KReClF5 (I4mm)

KReClF5 was derived from NaReF6 (Fm-3m; itself a constructed crystal) by replacing Na by K, then replacing 16.7% of the F by Cl in an ordered pattern.

How was it computed?
r2SCAN: meta-GGA DFT (VASP), gave the structure
PBEsol: plane-wave DFT (GPAW), relaxed for itself
SevenNet-0: machine-learned potential, relaxed for itself

Computing times, on virtual CPUs of a shared Intel Xeon server
Method | k-points | One run
r2SCAN (VASP) | 7×7×7 | not given
r2SCAN (GPAW) | 7×7×7 | 25 min on 8 CPUs
PBEsol (GPAW) | 7×7×7 | 3.2 min on 6 CPUs
SevenNet-0 | n/a | under 1 s on 1 CPU
One run is the wall time to compute the 8-atom cell from scratch, at fixed geometry with those k-points, plus any analysis of its bands, orbitals and charges, which differs between methods.

Spin-orbit coupling is left out of the properties listed below, though the crystal holds Re. The spins were started parallel, and another order may lie lower.

What does the calculation predict?
Property | Method and value
Band gap (eV) | r2SCAN gives 0.44, PBEsol gives 0.00
Formation energy (eV/atom) | r2SCAN gives −2.326, PBEsol gives −2.157, SevenNet-0 gives −2.166
Spin moment per atom (μB) | r2SCAN gives 0.25, PBEsol gives 0.25
Volume per atom (Å³) | r2SCAN gives 24.89, PBEsol gives 24.69, SevenNet-0 gives 25.56

In r2SCAN the valence edge is mainly Re d and F p; the conduction edge is mainly Re d and F p. In GPAW, r2SCAN gives a band gap of 0.52 eV. The hybrid HSE06 in the program VASP has no result, as it failed a test of convergence.

What is known of its stability?
At 0 K, SevenNet-0 finds it unstable, with imaginary vibration at the zone centre (down to 29i cm⁻¹).

Where are the atoms?
The crystal is tetragonal (I4mm). Its primitive cell in extended XYZ format, in Å:
8
Lattice="3.1489 4.4532 -3.1489 3.5501 4.4532 3.5501 6.6989 0 0.4012" pbc="T T T"
Cl 5.133 4.453 -1.164
F 8.139 4.453 1.842
F 5.459 4.453 1.832
F 8.129 4.453 -0.839
F 6.794 2.565 0.497
F 6.794 6.341 0.497
K 9.932 4.453 3.634
Re 6.76 4.453 0.462